Relaxed structures from a DFT study of Cu at the Σ5 (001) twist grain boundary in bcc Mo

They can include metastable forms and reference structures, such as a clean host or a free molecule. Learned potentials proposed many of the starting structures, and made any amorphous part.

A periodic cell (CuMo163), relaxed in r2SCAN with the first 32 atoms held:
164
Lattice="9.9636 0 0 0 9.9636 0 -1.9842 1.9842 26.1971" pbc="T T T"
Mo 8.542 0.077 0
Mo 5.398 1.915 0
Mo 3.56 5.059 0
Mo 0.416 6.897 0
Mo 2.547 2.244 0.391
Mo 6.412 4.729 0.389
Mo 7.529 7.226 0.391
Mo 1.431 9.711 0.389
Mo 3.637 0.346 1.726
Mo 0.344 1.646 1.73
Mo 8.619 5.328 1.726
Mo 5.326 6.629 1.73
Mo 7.367 2.426 1.924
Mo 4.48 3.487 1.946
Mo 1.596 4.55 1.923
Mo 2.384 7.408 1.924
Mo 9.462 8.469 1.946
Mo 6.578 9.532 1.923
Mo 4.986 2.981 24.251
Mo 1.066 5.079 24.274
Mo 3.925 5.868 24.273
Mo 0.004 7.963 24.251
Mo 6.049 10.062 24.274
Mo -1.057 10.85 24.273
Mo 1.845 2.138 24.471
Mo -1.837 3.827 24.467
Mo 6.827 7.12 24.471
Mo 3.145 8.81 24.467
Mo 6.228 4.914 25.808
Mo -1.239 6.03 25.807
Mo 1.246 9.896 25.808
Mo 3.743 11.012 25.807
Mo 8.491 0.496 3.42
Mo 5.459 1.498 3.417
Mo 2.486 2.454 3.403
Mo 9.466 3.488 3.414
Mo 6.481 4.523 3.397
Mo 3.507 5.479 3.421
Mo 0.477 6.481 3.416
Mo 7.468 7.437 3.404
Mo 4.483 8.469 3.411
Mo 1.501 9.504 3.4
Mo 5.479 6.489 4.949
Mo 3.49 0.491 4.951
Mo 0.497 1.507 4.951
Mo 7.471 2.493 4.988
Mo 4.487 3.49 5.002
Mo 1.503 4.486 4.997
Mo 8.474 5.472 4.95
Mo 2.491 7.475 4.993
Mo 9.47 8.471 5.007
Mo 6.483 9.468 4.998
Mo 6.479 4.491 6.543
Mo 4.491 8.473 6.547
Mo 1.497 9.473 6.55
Mo 8.478 0.496 6.562
Mo 5.483 1.499 6.558
Mo 2.496 2.493 6.555
Mo -0.49 3.49 6.553
Mo 3.494 5.482 6.568
Mo 0.5 6.482 6.557
Mo 7.478 7.478 6.56
Mo 0.504 1.503 8.111
Mo 7.479 2.493 8.114
Mo 8.468 5.483 8.112
Mo 5.484 6.479 8.106
Mo 2.504 7.476 8.126
Mo 3.488 10.468 8.115
Mo 4.489 3.483 8.155
Mo 1.501 4.498 8.16
Mo -0.483 8.464 8.167
Mo 6.485 9.476 8.16
Mo 5.482 1.498 9.689
Mo 2.505 2.536 9.711
Mo -0.465 3.487 9.69
Mo 6.463 4.485 9.68
Mo 3.493 5.435 9.732
Mo 0.511 6.472 9.691
Mo 7.499 7.516 9.708
Mo 4.52 8.47 9.685
Mo 1.485 9.478 9.692
Mo 8.473 10.425 9.708
Mo 0.538 1.535 11.185
Mo 7.587 2.553 11.173
Mo 8.37 5.404 11.177
Mo 5.491 6.483 11.161
Mo 2.639 7.547 11.21
Mo 3.382 10.409 11.194
Mo 4.631 3.346 11.367
Mo 1.368 4.684 11.397
Mo -0.301 8.306 11.389
Mo 6.304 9.633 11.389
Cu 3.619 5.331 12.587
Mo 2.47 2.824 12.741
Mo 7.434 7.734 12.696
Mo 8.54 10.213 12.694
Mo -0.462 3.12 13.049
Mo 6.381 4.891 13.069
Mo 4.592 7.961 13.12
Mo 1.387 9.934 13.151
Mo 6.726 2.053 13.477
Mo -0.772 5.922 13.484
Mo 1.78 6.994 13.466
Mo 4.235 10.913 13.479
Mo 4.84 3.123 14.838
Mo 1.105 4.839 14.84
Mo -0.118 8.092 14.827
Mo 6.123 9.807 14.808
Mo 1.926 1.88 14.998
Mo 7.955 3.98 15.033
Mo 3.995 6.017 14.997
Mo 6.916 6.873 15.017
Mo 2.985 8.951 15.002
Mo -0.942 11.05 15.021
Mo 6.931 1.981 16.486
Mo -0.011 3.002 16.502
Mo 2.981 3.972 16.488
Mo 5.961 4.964 16.493
Mo -0.966 5.974 16.494
Mo 1.968 6.953 16.493
Mo 4.96 7.961 16.474
Mo 7.964 8.954 16.492
Mo 0.998 9.934 16.501
Mo 4.019 10.95 16.487
Mo 4.969 2.985 18.038
Mo -0.013 7.964 18.035
Mo 5.987 9.954 18.035
Mo 1.99 1.979 18.082
Mo 7.964 3.978 18.092
Mo 1 4.971 18.05
Mo 3.979 5.971 18.077
Mo 6.965 6.961 18.084
Mo 2.989 8.954 18.081
Mo -0.999 10.953 18.076
Mo 6.969 1.984 19.632
Mo -0.005 2.982 19.643
Mo 2.987 3.974 19.637
Mo 5.978 4.971 19.647
Mo -0.999 5.973 19.643
Mo 1.99 6.969 19.636
Mo 4.982 7.967 19.635
Mo 7.971 8.958 19.634
Mo 1 9.953 19.648
Mo 3.984 10.952 19.64
Mo 1.984 1.986 21.245
Mo 4.981 2.982 21.191
Mo 7.982 3.975 21.249
Mo 0.997 4.98 21.202
Mo 3.985 5.968 21.206
Mo 6.965 6.969 21.244
Mo 0 7.964 21.191
Mo 2.999 8.957 21.245
Mo 5.977 9.96 21.198
Mo -0.998 10.948 21.204
Mo 6.973 2.005 22.774
Mo 0.002 2.981 22.785
Mo 2.994 3.956 22.78
Mo 6.017 4.979 22.797
Mo -1.032 5.965 22.794
Mo 1.992 6.987 22.777
Mo 4.984 7.963 22.781
Mo 7.976 8.939 22.779
Mo 1.037 9.96 22.795
Mo 3.951 10.946 22.793

A periodic cell (CuMo163), relaxed in r2SCAN with the first 32 atoms held:
164
Lattice="9.9636 0 0 0 9.9636 0 -1.9842 1.9842 26.1971" pbc="T T T"
Mo 8.542 0.077 0
Mo 5.398 1.915 0
Mo 3.56 5.059 0
Mo 0.416 6.897 0
Mo 2.547 2.244 0.391
Mo 6.412 4.729 0.389
Mo 7.529 7.226 0.391
Mo 1.431 9.711 0.389
Mo 3.637 0.346 1.726
Mo 0.344 1.646 1.73
Mo 8.619 5.328 1.726
Mo 5.326 6.629 1.73
Mo 7.367 2.426 1.924
Mo 4.48 3.487 1.946
Mo 1.596 4.55 1.923
Mo 2.384 7.408 1.924
Mo 9.462 8.469 1.946
Mo 6.578 9.532 1.923
Mo 4.986 2.981 24.251
Mo 1.066 5.079 24.274
Mo 3.925 5.868 24.273
Mo 0.004 7.963 24.251
Mo 6.049 10.062 24.274
Mo -1.057 10.85 24.273
Mo 1.845 2.138 24.471
Mo -1.837 3.827 24.467
Mo 6.827 7.12 24.471
Mo 3.145 8.81 24.467
Mo 6.228 4.914 25.808
Mo -1.239 6.03 25.807
Mo 1.246 9.896 25.808
Mo 3.743 11.012 25.807
Mo 8.485 0.493 3.423
Mo 5.454 1.495 3.415
Mo 2.48 2.452 3.402
Mo 9.46 3.485 3.411
Mo 6.475 4.52 3.399
Mo 3.504 5.475 3.421
Mo 0.473 6.478 3.417
Mo 7.462 7.434 3.401
Mo 4.477 8.467 3.415
Mo 1.496 9.502 3.397
Mo 0.49 1.501 4.949
Mo 8.465 5.466 4.948
Mo 3.483 0.484 4.953
Mo 7.462 2.487 4.99
Mo 4.478 3.481 5.004
Mo 1.495 4.478 4.993
Mo 5.472 6.483 4.951
Mo 2.482 7.468 4.991
Mo 9.46 8.464 5.005
Mo 6.475 9.461 4.999
Mo 9.461 3.48 6.548
Mo 6.465 4.482 6.548
Mo 1.485 9.463 6.542
Mo 5.471 1.488 6.557
Mo 2.484 2.483 6.561
Mo 3.482 5.471 6.562
Mo 0.487 6.47 6.558
Mo 7.463 7.468 6.554
Mo 4.479 8.463 6.556
Mo 8.465 10.45 6.567
Mo 0.488 1.491 8.107
Mo 7.47 2.485 8.118
Mo 8.459 5.475 8.108
Mo 5.468 6.466 8.112
Mo 2.487 7.465 8.122
Mo 3.471 10.455 8.119
Mo 4.476 3.468 8.161
Mo 1.488 4.484 8.153
Mo -0.507 8.455 8.162
Mo 6.461 9.466 8.164
Mo 5.468 1.496 9.69
Mo 2.485 2.53 9.729
Mo -0.484 3.482 9.686
Mo 6.443 4.481 9.686
Mo 3.472 5.431 9.714
Mo 0.495 6.47 9.688
Mo 7.468 7.505 9.704
Mo 4.495 8.453 9.699
Mo 1.459 9.461 9.68
Mo 8.443 10.412 9.711
Mo 0.488 1.485 11.163
Mo 7.572 2.56 11.174
Mo 8.354 5.412 11.175
Mo 5.44 6.432 11.187
Mo 2.595 7.52 11.192
Mo 3.338 10.382 11.211
Mo 4.611 3.281 11.392
Mo 1.35 4.622 11.371
Mo -0.325 8.296 11.386
Mo 6.279 9.626 11.391
Cu 2.362 2.635 12.585
Mo 3.511 5.141 12.743
Mo 7.403 7.716 12.691
Mo 8.51 10.194 12.698
Mo 6.449 4.841 13.045
Mo -0.399 3.075 13.07
Mo 4.592 8.001 13.147
Mo 1.387 9.969 13.125
Mo 6.755 2.047 13.481
Mo -0.741 5.915 13.479
Mo 1.749 7.018 13.475
Mo 4.2 10.938 13.471
Mo 4.88 3.125 14.845
Mo 1.145 4.84 14.834
Mo -0.138 8.12 14.813
Mo 6.102 9.835 14.823
Mo 1.988 1.949 14.995
Mo 7.993 3.986 15.035
Mo 4.058 6.085 14.997
Mo 6.925 6.876 15.019
Mo 3.001 8.98 15.004
Mo -0.932 11.055 15.015
Mo 6.95 1.989 16.49
Mo 0.023 3 16.488
Mo 3.004 3.991 16.488
Mo 5.995 4.963 16.507
Mo -0.947 5.983 16.491
Mo 1.965 6.977 16.483
Mo 4.986 7.994 16.495
Mo 7.984 8.974 16.491
Mo 1.024 9.965 16.479
Mo 4.016 10.974 16.497
Mo 4.984 2.993 18.047
Mo 1.014 4.979 18.041
Mo -0.004 7.975 18.032
Mo 5.996 9.964 18.038
Mo 2.007 1.99 18.084
Mo 7.984 3.983 18.093
Mo 3.996 5.982 18.074
Mo 6.985 6.972 18.083
Mo 2.995 8.97 18.081
Mo -0.979 10.963 18.076
Mo 6.982 1.991 19.635
Mo 0.01 2.989 19.641
Mo 2.999 3.981 19.637
Mo 5.993 4.979 19.649
Mo -0.987 5.979 19.641
Mo 1.998 6.975 19.631
Mo 4.989 7.972 19.641
Mo 7.979 8.962 19.634
Mo 1.007 9.957 19.641
Mo 3.992 10.958 19.645
Mo 1.991 1.99 21.246
Mo 4.99 2.986 21.193
Mo 7.99 3.978 21.249
Mo 1.005 4.984 21.198
Mo 3.993 5.971 21.205
Mo 6.974 6.973 21.244
Mo 0.009 7.97 21.19
Mo 3.009 8.96 21.245
Mo 5.986 9.965 21.198
Mo -0.988 10.952 21.205
Mo 6.977 2.007 22.776
Mo 0.007 2.984 22.785
Mo 2.999 3.96 22.78
Mo 6.023 4.982 22.798
Mo -1.027 5.969 22.792
Mo 1.996 6.989 22.775
Mo 4.987 7.966 22.782
Mo 7.981 8.941 22.779
Mo 1.041 9.963 22.795
Mo 3.954 10.95 22.795

A periodic cell (CuMo163), relaxed in r2SCAN with the first 32 atoms held:
164
Lattice="9.9636 0 0 0 9.9636 0 -1.9842 1.9842 26.1971" pbc="T T T"
Mo 8.542 0.077 0
Mo 5.398 1.915 0
Mo 3.56 5.059 0
Mo 0.416 6.897 0
Mo 2.547 2.244 0.391
Mo 6.412 4.729 0.389
Mo 7.529 7.226 0.391
Mo 1.431 9.711 0.389
Mo 3.637 0.346 1.726
Mo 0.344 1.646 1.73
Mo 8.619 5.328 1.726
Mo 5.326 6.629 1.73
Mo 7.367 2.426 1.924
Mo 4.48 3.487 1.946
Mo 1.596 4.55 1.923
Mo 2.384 7.408 1.924
Mo 9.462 8.469 1.946
Mo 6.578 9.532 1.923
Mo 4.986 2.981 24.251
Mo 1.066 5.079 24.274
Mo 3.925 5.868 24.273
Mo 0.004 7.963 24.251
Mo 6.049 10.062 24.274
Mo -1.057 10.85 24.273
Mo 1.845 2.138 24.471
Mo -1.837 3.827 24.467
Mo 6.827 7.12 24.471
Mo 3.145 8.81 24.467
Mo 6.228 4.914 25.808
Mo -1.239 6.03 25.807
Mo 1.246 9.896 25.808
Mo 3.743 11.012 25.807
Mo 8.486 0.491 3.421
Mo 5.456 1.494 3.414
Mo 2.483 2.449 3.403
Mo 9.462 3.483 3.41
Mo 6.477 4.518 3.399
Mo 3.505 5.474 3.417
Mo 0.474 6.475 3.413
Mo 7.464 7.432 3.403
Mo 4.48 8.465 3.412
Mo 1.496 9.499 3.398
Mo 0.489 1.498 4.95
Mo 5.473 6.48 4.946
Mo 3.482 0.483 4.951
Mo 7.463 2.482 4.987
Mo 4.481 3.48 5.005
Mo 1.494 4.475 4.992
Mo 8.467 5.464 4.95
Mo 2.483 7.465 5
Mo 9.462 8.461 5.003
Mo 6.474 9.459 5.001
Mo 9.461 3.482 6.547
Mo 6.464 4.478 6.544
Mo 0.49 6.468 6.547
Mo 4.481 8.457 6.549
Mo 1.489 9.459 6.543
Mo 5.47 1.48 6.554
Mo 2.484 2.481 6.56
Mo 3.483 5.464 6.555
Mo 7.467 7.465 6.561
Mo 8.469 10.449 6.566
Mo 0.485 1.487 8.093
Mo 7.467 2.479 8.107
Mo 1.482 4.473 8.149
Mo 8.449 5.47 8.1
Mo 5.471 6.467 8.094
Mo 3.474 10.444 8.116
Mo 4.48 3.456 8.156
Mo 2.495 7.455 8.151
Mo -0.502 8.451 8.163
Mo 6.471 9.463 8.161
Mo 0.476 6.467 9.65
Mo 5.454 1.478 9.682
Mo 2.492 2.494 9.728
Mo -0.484 3.476 9.683
Mo 6.447 4.479 9.679
Mo 3.465 5.39 9.691
Mo 7.478 7.512 9.732
Mo 4.494 8.462 9.672
Mo 1.466 9.435 9.67
Mo 8.445 10.395 9.729
Mo 0.486 1.494 11.137
Mo 5.427 6.471 11.134
Cu 2.58 7.442 11.084
Mo 7.562 2.549 11.16
Mo 8.339 5.405 11.179
Mo 3.315 10.296 11.215
Mo 4.661 3.3 11.397
Mo 1.308 4.711 11.377
Mo -0.18 8.274 11.423
Mo 6.229 9.628 11.396
Mo 7.463 7.739 12.642
Mo 2.423 2.784 12.668
Mo 3.519 5.265 12.659
Mo 8.493 10.19 12.665
Mo -0.381 3.017 13.108
Mo 6.37 4.978 13.121
Mo 4.785 7.918 13.25
Mo 1.24 10.077 13.273
Mo 6.749 2.071 13.475
Mo -0.736 5.931 13.469
Mo 1.813 7.112 13.462
Mo 4.194 10.935 13.463
Mo 4.854 3.144 14.82
Mo 1.163 4.898 14.793
Mo -0.087 8.097 14.816
Mo 6.102 9.844 14.806
Mo 1.951 1.944 15.027
Mo 7.991 3.999 15.016
Mo 4.063 6.072 15.022
Mo 6.963 6.901 15.015
Mo 3.002 8.989 14.961
Mo -0.946 11.055 15.019
Mo 6.949 2.004 16.49
Mo 0.003 3.019 16.503
Mo 3.001 4.005 16.497
Mo 6.005 4.978 16.505
Mo -0.945 5.99 16.499
Mo 1.979 6.993 16.485
Mo 4.988 7.998 16.506
Mo 7.983 8.979 16.487
Mo 1.014 9.961 16.515
Mo 4.03 10.969 16.492
Mo 4.982 2.998 18.036
Mo 1.016 4.991 18.038
Mo 0.002 7.984 18.038
Mo 6 9.969 18.038
Mo 2.004 1.998 18.09
Mo 7.98 3.99 18.09
Mo 3.998 5.992 18.082
Mo 6.987 6.978 18.085
Mo 3.001 8.976 18.075
Mo -0.983 10.97 18.079
Mo 6.979 1.998 19.636
Mo 0.008 2.997 19.645
Mo 2.998 3.989 19.64
Mo 5.992 4.985 19.649
Mo -0.985 5.985 19.645
Mo 2.001 6.984 19.634
Mo 4.991 7.979 19.647
Mo 7.981 8.969 19.637
Mo 3.994 10.965 19.642
Mo 1.01 9.967 19.654
Mo 1.992 1.995 21.247
Mo 4.991 2.991 21.191
Mo 7.99 3.984 21.249
Mo 1.006 4.989 21.198
Mo 3.993 5.976 21.206
Mo 6.974 6.976 21.245
Mo 0.008 7.973 21.193
Mo 3.008 8.965 21.246
Mo 5.987 9.97 21.198
Mo -0.989 10.958 21.205
Mo 6.978 2.01 22.779
Mo 0.007 2.988 22.786
Mo 2.999 3.961 22.783
Mo 6.022 4.984 22.798
Mo -1.027 5.971 22.796
Mo 1.996 6.991 22.776
Mo 4.988 7.969 22.786
Mo 7.981 8.944 22.781
Mo 1.042 9.966 22.8
Mo 3.955 10.953 22.794

A periodic cell (CuMo163), relaxed in r2SCAN with the first 32 atoms held:
164
Lattice="9.9636 0 0 0 9.9636 0 -1.9842 1.9842 26.1971" pbc="T T T"
Mo 8.542 0.077 0
Mo 5.398 1.915 0
Mo 3.56 5.059 0
Mo 0.416 6.897 0
Mo 2.547 2.244 0.391
Mo 6.412 4.729 0.389
Mo 7.529 7.226 0.391
Mo 1.431 9.711 0.389
Mo 3.637 0.346 1.726
Mo 0.344 1.646 1.73
Mo 8.619 5.328 1.726
Mo 5.326 6.629 1.73
Mo 7.367 2.426 1.924
Mo 4.48 3.487 1.946
Mo 1.596 4.55 1.923
Mo 2.384 7.408 1.924
Mo 9.462 8.469 1.946
Mo 6.578 9.532 1.923
Mo 4.986 2.981 24.251
Mo 1.066 5.079 24.274
Mo 3.925 5.868 24.273
Mo 0.004 7.963 24.251
Mo 6.049 10.062 24.274
Mo -1.057 10.85 24.273
Mo 1.845 2.138 24.471
Mo -1.837 3.827 24.467
Mo 6.827 7.12 24.471
Mo 3.145 8.81 24.467
Mo 6.228 4.914 25.808
Mo -1.239 6.03 25.807
Mo 1.246 9.896 25.808
Mo 3.743 11.012 25.807
Mo 8.489 0.498 3.422
Mo 5.458 1.5 3.413
Mo 2.486 2.456 3.398
Mo 9.466 3.491 3.411
Mo 6.481 4.526 3.397
Mo 3.508 5.481 3.421
Mo 0.478 6.483 3.415
Mo 7.468 7.439 3.403
Mo 4.484 8.473 3.411
Mo 1.5 9.506 3.398
Mo 0.498 1.51 4.945
Mo 8.473 5.475 4.948
Mo 5.481 6.493 4.949
Mo 3.491 0.496 4.961
Mo 7.471 2.495 4.99
Mo 4.488 3.493 4.999
Mo 1.501 4.489 4.999
Mo 2.492 7.479 4.99
Mo 9.472 8.473 5.009
Mo 6.483 9.47 4.997
Mo 5.479 1.502 6.547
Mo 2.496 2.502 6.545
Mo -0.488 3.495 6.549
Mo 6.479 4.491 6.542
Mo 4.487 8.477 6.549
Mo 1.495 9.481 6.544
Mo 8.475 0.5 6.569
Mo 3.495 5.485 6.566
Mo 0.501 6.492 6.554
Mo 7.474 7.481 6.558
Mo 0.503 1.503 8.093
Mo 7.49 2.499 8.107
Mo 8.471 5.491 8.101
Mo 5.487 6.484 8.093
Mo 2.502 7.489 8.122
Mo 3.482 10.477 8.145
Mo 4.496 3.494 8.151
Mo 1.498 4.511 8.155
Mo -0.492 8.467 8.164
Mo 6.481 9.479 8.162
Mo 5.502 1.505 9.652
Mo 2.512 2.577 9.686
Mo -0.468 3.49 9.686
Mo 6.464 4.493 9.677
Mo 3.486 5.473 9.728
Mo 0.523 6.492 9.684
Mo 7.496 7.537 9.725
Mo 4.513 8.498 9.68
Mo 1.484 9.47 9.668
Mo 8.463 10.42 9.735
Mo 0.553 1.498 11.136
Mo 5.493 6.473 11.137
Cu 3.397 10.489 11.087
Mo 7.601 2.563 11.176
Mo 8.378 5.418 11.164
Mo 2.657 7.627 11.208
Mo 4.664 3.264 11.37
Mo 1.321 4.666 11.399
Mo -0.254 8.307 11.394
Mo 6.168 9.654 11.422
Mo 8.48 10.195 12.646
Mo 2.46 2.703 12.66
Mo 3.556 5.186 12.673
Mo 7.451 7.74 12.667
Mo -0.39 2.995 13.116
Mo 6.37 4.948 13.103
Mo 4.737 7.861 13.261
Mo 1.196 10.014 13.255
Mo 6.72 2.04 13.468
Mo -0.761 5.9 13.479
Mo 1.791 7 13.462
Mo 4.173 10.825 13.465
Mo 4.821 3.069 14.796
Mo 1.134 4.821 14.816
Mo -0.119 8.088 14.81
Mo 6.072 9.832 14.812
Mo 1.92 1.894 15.022
Mo 7.958 3.97 15.017
Mo 4.037 6.025 15.026
Mo 6.93 6.873 15.019
Mo 2.984 8.945 14.963
Mo -0.979 11.03 15.016
Mo 6.93 1.977 16.495
Mo -0.021 2.99 16.501
Mo 2.984 3.961 16.497
Mo 5.982 4.947 16.509
Mo -0.964 5.963 16.494
Mo 1.954 6.961 16.487
Mo 4.971 7.971 16.509
Mo 7.965 8.951 16.487
Mo 0.996 9.933 16.512
Mo 4.006 10.938 16.49
Mo 4.968 2.975 18.035
Mo 1.002 4.969 18.038
Mo -0.016 7.961 18.035
Mo 5.982 9.946 18.041
Mo 1.989 1.971 18.09
Mo 7.968 3.972 18.091
Mo 3.983 5.964 18.081
Mo 6.971 6.956 18.086
Mo 2.983 8.949 18.075
Mo -1 10.948 18.078
Mo 6.968 1.98 19.637
Mo -0.004 2.977 19.644
Mo 2.987 3.967 19.64
Mo -0.996 5.967 19.645
Mo 1.989 6.963 19.633
Mo 4.979 7.959 19.648
Mo 7.968 8.952 19.637
Mo 3.982 10.944 19.642
Mo 5.98 4.965 19.651
Mo 0.997 9.946 19.653
Mo 1.983 1.982 21.247
Mo 4.98 2.978 21.191
Mo 7.981 3.971 21.248
Mo 0.996 4.975 21.198
Mo 3.984 5.963 21.206
Mo 6.965 6.965 21.245
Mo -0.001 7.96 21.192
Mo 3 8.953 21.246
Mo 5.978 9.958 21.2
Mo -0.997 10.945 21.206
Mo 6.974 2.003 22.778
Mo 0.003 2.979 22.786
Mo 2.994 3.955 22.783
Mo 6.019 4.977 22.799
Mo -1.031 5.964 22.797
Mo 1.992 6.985 22.777
Mo 4.983 7.961 22.786
Mo 7.976 8.937 22.782
Mo 1.036 9.958 22.798
Mo 3.95 10.945 22.794

A periodic cell (CuMo163), relaxed in r2SCAN with the first 32 atoms held:
164
Lattice="9.9636 0 0 0 9.9636 0 -1.9842 1.9842 26.1971" pbc="T T T"
Mo 8.542 0.077 0
Mo 5.398 1.915 0
Mo 3.56 5.059 0
Mo 0.416 6.897 0
Mo 2.547 2.244 0.391
Mo 6.412 4.729 0.389
Mo 7.529 7.226 0.391
Mo 1.431 9.711 0.389
Mo 3.637 0.346 1.726
Mo 0.344 1.646 1.73
Mo 8.619 5.328 1.726
Mo 5.326 6.629 1.73
Mo 7.367 2.426 1.924
Mo 4.48 3.487 1.946
Mo 1.596 4.55 1.923
Mo 2.384 7.408 1.924
Mo 9.462 8.469 1.946
Mo 6.578 9.532 1.923
Mo 4.986 2.981 24.251
Mo 1.066 5.079 24.274
Mo 3.925 5.868 24.273
Mo 0.004 7.963 24.251
Mo 6.049 10.062 24.274
Mo -1.057 10.85 24.273
Mo 1.845 2.138 24.471
Mo -1.837 3.827 24.467
Mo 6.827 7.12 24.471
Mo 3.145 8.81 24.467
Mo 6.228 4.914 25.808
Mo -1.239 6.03 25.807
Mo 1.246 9.896 25.808
Mo 3.743 11.012 25.807
Mo 8.487 0.495 3.425
Mo 5.457 1.497 3.415
Mo 2.483 2.453 3.406
Mo 9.464 3.486 3.415
Mo 6.479 4.52 3.4
Mo 3.506 5.475 3.419
Mo 0.475 6.48 3.414
Mo 7.465 7.436 3.401
Mo 4.481 8.469 3.413
Mo 1.496 9.504 3.401
Mo 5.475 6.487 4.946
Mo 3.484 0.49 4.953
Mo 0.493 1.504 4.974
Mo 7.471 2.488 4.993
Mo 4.483 3.485 5.01
Mo 1.498 4.481 5.001
Mo 8.468 5.468 4.951
Mo 2.486 7.474 4.991
Mo 9.464 8.47 5.007
Mo 6.479 9.465 5.003
Mo 6.476 4.484 6.545
Mo 0.493 6.476 6.54
Mo 1.485 9.472 6.547
Mo 5.476 1.495 6.556
Mo 2.487 2.49 6.57
Mo -0.491 3.483 6.552
Mo 3.491 5.468 6.563
Mo 7.467 7.479 6.556
Mo 4.481 8.47 6.551
Mo 8.473 10.456 6.579
Mo 7.487 2.488 8.121
Mo 8.452 5.479 8.099
Mo 5.477 6.476 8.094
Mo 2.504 7.472 8.106
Mo 3.467 10.463 8.115
Mo 0.495 1.494 8.181
Mo 4.495 3.479 8.161
Mo 1.495 4.494 8.168
Mo -0.501 8.455 8.171
Mo 6.463 9.47 8.159
Mo 0.497 6.476 9.619
Mo 5.479 1.494 9.67
Mo 2.53 2.555 9.744
Mo -0.463 3.498 9.676
Mo 6.46 4.471 9.681
Mo 3.48 5.433 9.722
Mo 7.479 7.515 9.718
Mo 4.499 8.48 9.689
Mo 1.459 9.452 9.67
Mo 8.428 10.393 9.752
Cu 0.501 1.492 11.085
Mo 5.481 6.475 11.139
Mo 7.658 2.551 11.168
Mo 8.354 5.395 11.182
Mo 2.603 7.553 11.178
Mo 3.3 10.4 11.17
Mo 4.734 3.274 11.416
Mo 6.226 9.677 11.418
Mo 1.21 4.794 11.45
Mo -0.211 8.155 11.451
Mo 2.358 2.769 12.569
Mo 8.602 10.185 12.569
Mo 3.547 5.182 12.659
Mo 7.415 7.771 12.657
Mo -0.275 2.974 13.213
Mo 6.31 5 13.183
Mo 4.66 7.951 13.181
Mo 1.271 9.983 13.22
Mo 6.79 2.019 13.445
Mo 4.176 10.934 13.446
Mo -0.8 5.94 13.485
Mo 1.806 7.014 13.483
Mo 4.872 3.097 14.813
Mo 1.117 4.843 14.804
Mo -0.112 8.105 14.809
Mo 6.094 9.851 14.809
Mo 1.952 1.921 14.986
Mo 7.976 3.974 14.981
Mo 4.036 6.053 15.017
Mo 6.932 6.895 15.017
Mo 2.993 8.978 14.98
Mo -0.951 11.027 14.986
Mo 6.949 1.985 16.481
Mo -0.007 2.998 16.492
Mo 2.992 3.98 16.485
Mo 5.987 4.958 16.5
Mo -0.96 5.973 16.496
Mo 1.965 6.976 16.491
Mo 4.981 7.99 16.494
Mo 7.975 8.966 16.484
Mo 1.01 9.95 16.497
Mo 4.019 10.963 16.485
Mo 4.977 2.987 18.034
Mo 1.01 4.977 18.034
Mo -0.007 7.971 18.032
Mo 5.989 9.961 18.037
Mo 1.996 1.985 18.075
Mo 7.976 3.981 18.077
Mo 3.994 5.974 18.075
Mo 6.976 6.969 18.082
Mo 2.992 8.962 18.076
Mo -0.99 10.959 18.067
Mo 6.976 1.989 19.631
Mo 0.003 2.985 19.64
Mo 2.993 3.978 19.634
Mo 5.987 4.974 19.647
Mo -0.991 5.973 19.642
Mo 1.993 6.973 19.633
Mo 4.984 7.969 19.641
Mo 7.975 8.959 19.634
Mo 1.004 9.958 19.646
Mo 3.99 10.957 19.64
Mo 1.988 1.988 21.242
Mo 4.986 2.984 21.189
Mo 7.985 3.977 21.243
Mo 1 4.981 21.195
Mo 3.989 5.969 21.202
Mo 6.97 6.971 21.242
Mo 0.004 7.967 21.188
Mo 3.004 8.959 21.243
Mo 5.982 9.964 21.196
Mo -0.993 10.951 21.201
Mo 6.976 2.006 22.776
Mo 0.004 2.982 22.783
Mo 2.997 3.958 22.78
Mo 6.021 4.98 22.797
Mo -1.028 5.966 22.794
Mo 1.994 6.988 22.776
Mo 4.986 7.965 22.784
Mo 7.979 8.94 22.78
Mo 1.039 9.962 22.797
Mo 3.953 10.949 22.794
